Relaxed surfaces of Hf3Ti3BTe2 (P-62m)

Miller indices refer to the conventional cell with roughly a = 7.2 Å, c = 3.7 Å. A slab's termination, or an adsorbate's site, needn't be the most stable one. Unless it was free, the lattice is the bulk crystal's, which may come from another functional.

A (10-10) slab (2 B, 6 Hf, 4 Te and 6 Ti atoms, net moment 1.7 μB), relaxed in r2SCAN:
18
Lattice="3.6816 0 0 0 7.1298 0 0 0 25.8894" pbc="T T F"
Te 1.841 0.058 7.629
Hf 0 4.875 7.764
Ti 1.841 2.809 8.526
Hf 0 0.845 9.808
B 0 3.53 9.835
Ti 1.841 5.158 9.878
Ti 1.841 2.758 11.241
Te 1.841 0.003 11.901
Hf 0 4.917 12.205
Hf 0 1.353 13.684
Te 1.841 3.568 13.989
Ti 1.841 6.322 14.649
Ti 1.841 1.593 16.012
Hf 0 4.41 16.081
B 0 7.095 16.055
Ti 1.841 6.374 17.364
Hf 0 1.31 18.125
Te 1.841 3.623 18.26

A (10-12) slab (6 B, 18 Hf, 12 Te and 18 Ti atoms, net moment 2.4 μB), relaxed in r2SCAN:
54
Lattice="7.1298 0 0 0 12.8863 0 0 0 25.1674" pbc="T T F"
Te 3.607 2.577 7.375
Hf 2.356 8.601 7.757
Ti 0.856 1.969 8.054
Hf 5.866 6.772 8.312
Ti 5.582 0.603 8.371
Te 3.524 11.304 8.411
B 3.564 6.91 8.592
Hf 2.367 4.868 8.841
Ti 0.797 12.184 8.821
Te 7.013 9.434 8.994
Hf 5.82 3.331 9.232
Ti 4.34 8.815 9.7
Hf 2.807 1.034 9.895
B 0.047 1.109 10.028
Ti 1.879 7.546 10.128
Te 0.067 5.494 10.483
Ti 4.419 6.151 10.565
Hf 5.695 11.614 10.574
Hf 2.142 10.333 10.979
Te 3.575 3.537 11.084
Ti 0.831 2.895 11.292
Ti 5.542 1.559 11.684
Hf 6.344 8.035 11.699
B 3.554 8.021 11.782
Ti 0.786 0.253 12.116
Te 3.55 12.479 12.293
Hf 2.208 5.734 12.421
Hf 5.773 4.39 12.746
Te 7.115 10.531 12.874
Ti 4.351 9.871 13.051
B 7.119 2.104 13.385
Hf 2.78 2.09 13.468
Ti 1.977 8.566 13.483
Ti 4.396 7.23 13.875
Te 0.01 6.588 14.083
Hf 5.707 12.678 14.189
Ti 0.854 3.973 14.603
Hf 2.13 11.397 14.593
Te 3.632 4.63 14.684
Ti 5.444 2.578 15.039
B 3.612 9.016 15.14
Hf 6.372 9.091 15.272
Ti 0.775 1.31 15.467
Hf 2.255 6.794 15.936
Te 3.448 0.69 16.174
Hf 5.932 5.256 16.326
Ti 4.362 10.827 16.346
B 7.129 3.214 16.576
Ti 2.017 9.522 16.796
Te 7.089 11.707 16.756
Hf 2.301 3.353 16.856
Ti 4.42 8.156 17.113
Hf 5.921 1.524 17.41
Te 0.042 7.548 17.792

A (11-20) slab (3 B, 9 Hf, 6 Te and 9 Ti atoms, net moment 3.5 μB), relaxed in r2SCAN with the first 13 atoms held:
27
Lattice="3.6816 0 0 0 12.3492 0 0 0 26.4334" pbc="T T F"
Ti 1.841 6.175 11.065
Hf 0 3.817 11.285
Hf 0 8.532 11.285
Hf 0 0 11.804
Te 1.841 2.058 12.646
B 0 6.175 12.646
Te 1.841 10.291 12.646
Ti 1.841 4.805 13.437
Ti 1.841 7.544 13.437
Ti 1.841 0 14.63
Hf 0 2.357 14.85
Hf 0 9.992 14.85
Hf 0 6.175 15.368
Ti 1.841 0 7.567
Hf 0 2.177 7.961
Hf 0 10.173 7.961
Te 1.841 4.223 9.002
Te 1.841 8.127 9.002
B 0 0 9.115
Ti 1.841 1.389 9.933
Ti 1.841 10.96 9.933
B 0 0 16.194
Te 1.841 4.135 16.378
Te 1.841 8.214 16.378
Ti 1.841 1.33 16.961
Ti 1.841 11.019 16.961
Hf 0 0 18.607

A (11-21) slab (4 B, 12 Hf, 8 Te and 12 Ti atoms, net moment 3.6 μB), relaxed in r2SCAN with the first 16 atoms held:
36
Lattice="8.0242 0 0 -1.4784 7.8869 0 0 0 25.0997" pbc="T T F"
Te 4.223 1.865 11.197
Te 1.055 4.494 11.197
Hf 7.026 2.488 11.5
Hf 1.151 7.364 11.5
Ti 6.615 5.825 11.765
Ti 4.507 7.575 11.765
Hf 3.858 4.649 11.872
B 0.211 0.254 12.478
Ti 1.758 2.118 12.622
Te 5.912 3.901 13.758
Te 2.744 6.529 13.758
Hf 4.319 1.512 14.061
Hf 0.691 4.523 14.061
Ti 7.674 1.723 14.326
Ti 0.28 7.86 14.326
Hf 5.547 6.684 14.433
Ti 4.985 6.006 7.68
Te 7.33 2.412 8.406
Te 1.021 7.649 8.406
Hf 5.366 0.359 9.038
Hf -0.636 5.34 9.038
Ti 4.967 3.864 9.302
Ti 2.883 5.594 9.302
Hf 2.121 2.556 9.432
B 5.12 6.169 9.956
Ti 0.098 0.118 10.085
Ti 3.39 4.084 14.948
B 1.862 2.244 15.014
Te 5.9 0.778 16.609
Hf 5.687 3.772 16.585
Te -0.322 5.942 16.609
Hf 2.66 6.285 16.585
Hf 0.756 0.91 16.823
Ti 3.309 1.981 16.836
Ti 1.337 3.617 16.836
B 3.497 4.214 17.236

A (21-30) slab (5 B, 15 Hf, 10 Te and 15 Ti atoms, net moment 5.3 μB), relaxed in r2SCAN with the first 21 atoms held:
45
Lattice="3.6816 0 0 0 18.8637 0 0 0 28.7902" pbc="T T F"
Hf 0 13.989 11.955
Ti 1.841 2.842 12.133
Hf 0 10.142 12.168
Ti 1.841 7.786 12.397
Te 1.841 16.169 12.394
Ti 1.841 0.152 12.651
Hf 0 5.512 13.059
Te 1.841 12.127 13.172
B 0 8.084 13.95
Hf 0 1.862 14.289
Ti 1.841 9.579 14.467
Hf 0 16.879 14.501
Te 1.841 4.042 14.728
Ti 1.841 14.523 14.73
Ti 1.841 6.889 14.985
Hf 0 12.249 15.392
Te 1.841 0 15.505
B 0 14.821 16.283
Hf 0 8.599 16.623
Hf 0 4.753 16.835
Ti 1.841 16.316 16.801
Ti 1.841 13.207 7.789
Hf 0 15.422 7.764
Te 1.841 17.648 8.365
Hf 0 11.14 8.59
B 0 13.499 9.311
Ti 1.841 15.017 9.846
Hf 0 3.267 10.044
Te 1.841 9.324 10
Ti 1.841 1.072 10.091
Ti 1.841 12.284 10.375
Te 1.841 5.467 10.731
Hf 0 17.664 10.682
B 0 1.328 11.572
Ti 1.841 2.367 17.01
Te 1.841 10.799 17.224
Ti 1.841 13.663 17.285
Hf 0 0.067 17.754
Te 1.841 6.783 18.002
B 0 2.662 18.564
Hf 0 15.347 18.7
Ti 1.841 4.117 19.07
Ti 1.841 1.512 19.571
Te 1.841 17.486 19.583
Hf 0 3.125 20.934

A (31-40) slab (6 B, 18 Hf, 12 Te and 18 Ti atoms, net moment 6.8 μB), relaxed in r2SCAN with the first 25 atoms held:
54
Lattice="3.6816 0 0 0 25.7069 0 0 0 28.1394" pbc="T T F"
Te 1.841 12.853 11.745
Hf 0 21.518 12.077
Hf 0 6.256 12.233
Ti 1.841 0.881 12.314
Te 1.841 23.729 12.316
Hf 0 17.707 12.638
B 0 8.899 12.887
Ti 1.841 15.381 13.08
Ti 1.841 10.434 13.266
Te 1.841 19.775 13.457
Hf 0 2.732 13.789
Hf 0 13.177 13.945
Te 1.841 4.944 14.028
Ti 1.841 7.802 14.026
Hf 0 24.628 14.35
B 0 15.82 14.599
Ti 1.841 22.302 14.792
Ti 1.841 17.355 14.979
Te 1.841 0.989 15.17
Hf 0 9.654 15.502
Te 1.841 11.865 15.741
Ti 1.841 14.723 15.739
Hf 0 20.098 15.658
Hf 0 5.842 16.063
B 0 22.741 16.312
Hf 0 22.575 7.782
Ti 1.841 20.365 8.008
Te 1.841 24.851 8.177
Hf 0 18.368 8.982
Hf 0 3.777 9.462
B 0 20.791 9.492
Ti 1.841 1.587 9.698
Te 1.841 6.042 9.91
Ti 1.841 22.351 9.886
Te 1.841 16.686 10.543
Hf 0 25.071 10.48
Ti 1.841 19.668 10.661
B 0 1.969 11.143
Hf 0 10.646 11.131
Ti 1.841 8.479 11.452
Ti 1.841 3.538 11.582
Ti 1.841 3.485 16.455
Ti 1.841 24.311 16.683
Te 1.841 7.974 17.041
Hf 0 16.577 16.96
Hf 0 1.262 17.404
Ti 1.841 21.7 17.402
Te 1.841 18.814 17.604
B 0 3.923 17.976
Ti 1.841 5.415 18.347
Hf 0 23.503 18.667
Ti 1.841 2.87 19.081
Te 1.841 25.703 19.362
Hf 0 4.598 20.294

A (21-31) slab (6 B, 18 Hf, 12 Te and 18 Ti atoms, net moment 3.4 μB), relaxed in r2SCAN with the first 23 atoms held:
54
Lattice="8.0242 0 0 0.2108 10.2473 0 0 0 27.4393" pbc="T T F"
Ti 1.758 4.647 11.442
Te 2.744 9.203 11.44
Ti 0.069 0.386 11.657
B 0.211 2.806 11.768
Te 5.912 6.657 12.097
Hf 5.547 9.521 12.055
Hf 0.691 7.336 12.234
Hf 4.319 4.42 12.987
Ti 7.674 4.691 13.191
Te 4.223 1.566 13.411
Ti 3.447 7.258 13.413
Ti 1.758 2.997 13.628
B 1.9 5.417 13.739
Hf 7.026 1.884 14.026
Te 7.601 9.268 14.068
Hf 2.38 9.946 14.205
Hf 6.008 7.031 14.958
Ti 1.339 7.301 15.162
Te 5.912 4.177 15.382
Ti 5.136 9.869 15.384
Ti 3.447 5.607 15.599
B 3.589 8.027 15.711
Hf 0.691 4.495 15.997
Ti 6.737 9.804 7.682
Te 2.492 1.271 7.989
Hf 5.471 1.978 8.481
Hf 1.055 9.459 9.153
Te 0.967 6.476 9.281
Ti 4.578 9.802 9.31
Ti 0.055 2.048 9.482
Ti 6.643 8.112 9.765
B 6.577 0.237 9.863
Te 4.131 4.096 9.941
Hf 3.786 6.929 10.228
Hf 7.009 4.599 10.341
Hf 2.616 1.819 10.972
Ti 5.96 2.092 11.259
Te 1.026 1.643 16.03
Hf 3.773 2.376 16.18
Hf 7.691 9.6 16.949
Ti 6.496 2.083 17.136
Ti 2.967 9.948 17.095
Ti 5.117 8.179 17.496
Te 7.634 6.75 17.588
B 4.999 0.291 17.671
Hf 2.504 7.265 17.883
Hf 5.751 4.624 18.187
Te 2.795 4.369 18.297
Hf 0.774 2.26 18.792
Ti 4.428 2.082 19.069
B 6.589 2.78 19.33
Ti 6.421 0.537 19.469
Te 1.201 9.631 19.511
Hf 4.078 9.6 19.636

A (10-11) slab (4 B, 12 Hf, 8 Te and 12 Ti atoms, net moment 1.6 μB), relaxed in r2SCAN with the first 13 atoms held:
36
Lattice="7.1298 0 0 3.5649 7.1889 0 0 0 27.296" pbc="T T F"
Ti 5.548 4.714 11.364
Hf 2.204 0.492 11.737
Ti 7.921 3.537 12.065
Te 3.565 2.946 12.418
B 7.13 5.656 12.945
Hf 9.852 5.656 12.945
Te 7.13 1.178 13.472
Ti 4.356 0.587 13.824
Hf 5.769 3.632 14.152
Ti 5.548 6.599 14.526
Hf 2.204 2.378 14.9
Ti 7.921 5.423 15.227
Te 3.565 4.831 15.58
Ti 7.932 4.041 7.682
Hf 9.08 6.61 8.065
Ti 5.524 2.92 8.404
Hf 5.854 5.673 8.618
Te 3.375 1.12 8.892
Ti 7.809 1.73 9.084
Hf 2.729 3.812 9.76
B 7.111 3.811 9.866
Te 3.623 6.457 10.309
Ti 7.943 5.943 10.66
Hf 5.677 1.66 10.993
B 3.555 0.297 16.099
Hf 6.331 0.343 16.159
Ti 4.417 2.427 16.72
Te 7.215 3.114 16.664
Hf 5.743 5.505 17.321
Ti 1.989 1.228 17.657
Hf 2.397 4.173 18.191
Ti 4.254 0.121 18.356
B 3.579 2.248 18.844
Te 3.538 6.901 19.015
Hf 5.859 2.493 19.09
Te 7.197 4.982 19.909
